Relaxed structures: Pnma NaMgF3(001) on F-43m BP(110)

1 cell of NaMgF3(001) on 3 of BP(110), with [100] along [1-1-2]; the film is strained by +3.8% and +1.9% in the plane and −2.1% along its normal. The learned potential PET-MAD placed the film on the substrate, for up to three pairs of terminations. DFT then relaxed up to 6 Å on each side of the interface, with the rest of the substrate held and the rest of the film rigid, and the same atoms of each slab alone.

The interface (42 B, 42 F, 14 Mg, 14 Na and 42 P atoms), relaxed in r2SCAN+rVV10:
154
Lattice="3.201 4.527 0 -6.4021 4.527 0 0 0 53.76" pbc="T T F"
P 0 1.087 6.937
P -3.201 5.614 6.937
P 0 5.614 6.937
B -1.599 2.029 7.407
B -4.801 6.556 7.407
B -1.599 6.556 7.407
B 0 0.004 8.655
P -4.801 3.427 8.678
P -1.6 3.427 8.678
P 1.601 3.427 8.678
B -3.201 4.531 8.655
B 0 4.531 8.655
P 0.001 1.128 10.275
B -1.599 2.262 10.289
P -3.2 5.655 10.275
P 0.001 5.655 10.275
B -4.801 6.789 10.289
B -1.6 6.789 10.289
B 0 0 11.882
P -4.802 3.395 11.882
P -1.601 3.395 11.882
P 1.601 3.395 11.882
B -3.201 4.527 11.882
B 0 4.527 11.882
P 0 1.132 13.482
B -1.6 2.264 13.482
B 1.6 2.263 13.482
P -3.201 5.659 13.482
P 0 5.659 13.482
B -1.601 6.79 13.482
B 0 0 15.083
P -4.802 3.395 15.083
P -1.601 3.395 15.083
P 1.601 3.395 15.083
B -3.201 4.527 15.083
B 0 4.527 15.083
P 0 1.132 16.683
B -1.6 2.264 16.683
B 1.6 2.263 16.683
P -3.201 5.659 16.683
P 0 5.659 16.683
B -1.601 6.79 16.683
B 0 0 18.284
P -4.802 3.395 18.284
P -1.601 3.395 18.284
P 1.601 3.395 18.284
B -3.201 4.527 18.284
B 0 4.527 18.284
P 0 1.132 19.884
B -1.6 2.264 19.884
B 1.6 2.263 19.884
P -3.201 5.659 19.884
P 0 5.659 19.884
B -1.601 6.79 19.884
B 0 0 21.485
P -4.802 3.395 21.485
P -1.601 3.395 21.485
P 1.601 3.395 21.485
B -3.201 4.527 21.485
B 0 4.527 21.485
P -0.001 1.138 23.082
B -1.601 2.269 23.093
B 1.601 2.265 23.083
P -3.204 5.656 23.091
P 0.001 5.66 23.085
B -1.603 6.789 23.085
P -1.599 3.404 24.701
P 1.603 3.396 24.683
B -3.207 4.516 24.693
B 0.005 4.531 24.684
B 3.199 4.524 24.674
P -1.606 7.916 24.69
P -0.005 1.189 26.278
B -1.609 2.297 26.32
P -3.207 5.641 26.299
P 0.009 5.672 26.279
B -1.611 6.75 26.265
B -4.784 6.783 26.275
B -3.213 8.831 27.522
B 0.033 4.511 27.825
P 1.605 3.351 27.926
B -3.233 4.465 27.863
P -1.629 7.848 27.912
P -1.578 3.378 27.998
F 0.137 5.357 29.08
F -3.409 5.231 29.2
F 0.098 0.939 30.064
Mg -1.673 1.891 30.219
Mg -4.801 4.214 30.37
Na -1.604 5.745 30.355
Na 1.403 2.818 30.626
F -3.321 2.938 30.865
F -2.823 7.559 31.37
F 1.041 4.967 31.48
F -0.683 2.801 31.778
F -4.391 5.355 31.918
F -1.692 5.252 32.55
Na -0.204 0.673 32.789
Na -3 3.337 33.041
Mg -0.007 4.255 32.953
Mg -3.187 6.503 32.999
F 1.675 3.201 33.405
F 0.635 5.799 34.012
F -1.927 7.641 33.988
F -0.957 3.515 34.517
F -3.534 5.374 34.567
F 0.098 0.977 35.099
Na -1.419 5.617 35.471
Mg -1.6 1.968 35.567
Mg -4.801 4.232 35.566
Na 1.418 2.844 35.662
F -3.298 2.96 36.033
F 0.964 4.923 36.578
F -2.87 7.632 36.576
F -0.639 2.661 37.135
F -4.47 5.369 37.134
F -1.696 5.224 37.678
Na -0.181 0.58 38.049
Mg 0 4.232 38.146
Mg -3.201 6.496 38.145
Na -3.019 3.354 38.239
F 1.698 3.239 38.612
F 0.636 5.803 39.157
F -1.933 7.624 39.154
F -0.963 3.539 39.712
F -3.534 5.359 39.712
F 0.098 0.977 40.256
Na -1.419 5.617 40.627
Mg -1.6 1.968 40.723
Mg -4.801 4.232 40.723
Na 1.418 2.844 40.819
F -3.298 2.96 41.189
F 0.964 4.923 41.735
F -2.87 7.632 41.733
F -0.641 2.69 42.312
F -4.443 5.379 42.31
F -1.692 5.233 42.911
Na -0.157 0.614 43.223
Mg 0.02 4.25 43.344
Mg -3.19 6.519 43.344
Na -3.008 3.374 43.374
F 1.723 3.272 43.798
F 0.782 5.853 44.196
F -1.935 7.775 44.193
F -0.822 3.554 45.012
F -3.566 5.497 45.013
F 0.185 1.101 45.741
Mg -1.646 1.957 45.828
Mg -4.799 4.186 45.825
Na 1.634 3.149 46.079
F -3.164 3.156 46.243
Na -1.424 5.612 46.19
F 0.784 5.082 46.831
F -2.66 7.513 46.83

The strained slab of Pnma NaMgF3(001) alone (42 F, 14 Mg and 14 Na atoms), relaxed in r2SCAN+rVV10:
70
Lattice="3.201 4.527 0 -6.4021 4.527 0 0 0 30.72" pbc="T T F"
F -0.787 3.401 6.682
F -3.744 5.492 6.682
F -0.037 0.807 7.277
Na 1.42 2.868 7.303
Na -1.635 5.338 7.424
Mg -1.563 1.998 7.675
Mg -4.808 4.292 7.675
F -3.391 2.853 7.776
F 0.82 4.927 8.496
F -2.841 7.515 8.496
F -0.797 2.628 9.316
F -4.468 5.225 9.315
F -1.731 5.201 9.709
Na -0.198 0.578 10.122
Mg -0.023 4.231 10.162
Mg -3.215 6.488 10.162
Na -3.046 3.34 10.274
F 1.692 3.251 10.589
F 0.634 5.8 11.185
F -1.954 7.632 11.184
F -0.946 3.565 11.79
F -3.534 5.395 11.79
F 0.092 0.989 12.31
Na -1.426 5.63 12.681
Mg -1.607 1.981 12.777
Mg -4.807 4.245 12.777
Na 1.412 2.857 12.872
F -3.304 2.973 13.243
F 0.957 4.936 13.788
F -2.876 7.644 13.787
F -0.645 2.673 14.345
F -4.476 5.382 14.344
F -1.703 5.237 14.889
Na -0.187 0.592 15.26
Na -3.025 3.366 15.449
Mg -0.006 4.244 15.356
Mg -3.207 6.509 15.355
F 1.691 3.252 15.823
F 0.629 5.816 16.367
F -1.939 7.636 16.365
F -0.97 3.552 16.922
F -3.54 5.372 16.923
F 0.092 0.989 17.466
Na -1.426 5.63 17.838
Mg -1.607 1.981 17.934
Mg -4.807 4.245 17.933
Na 1.412 2.857 18.029
F -3.304 2.973 18.4
F 0.957 4.936 18.945
F -2.876 7.644 18.943
F -0.647 2.702 19.522
F -4.449 5.392 19.521
F -1.698 5.246 20.122
Na -0.164 0.627 20.434
Na -3.014 3.386 20.584
Mg 0.013 4.262 20.555
Mg -3.196 6.531 20.554
F 1.716 3.284 21.008
F 0.776 5.865 21.406
F -1.941 7.788 21.404
F -0.828 3.567 22.222
F -3.572 5.51 22.223
F 0.179 1.113 22.952
Mg -1.652 1.97 23.038
Mg -4.805 4.199 23.035
Na 1.628 3.162 23.29
Na -1.43 5.624 23.401
F -3.17 3.169 23.453
F 0.778 5.095 24.041
F -2.667 7.526 24.041
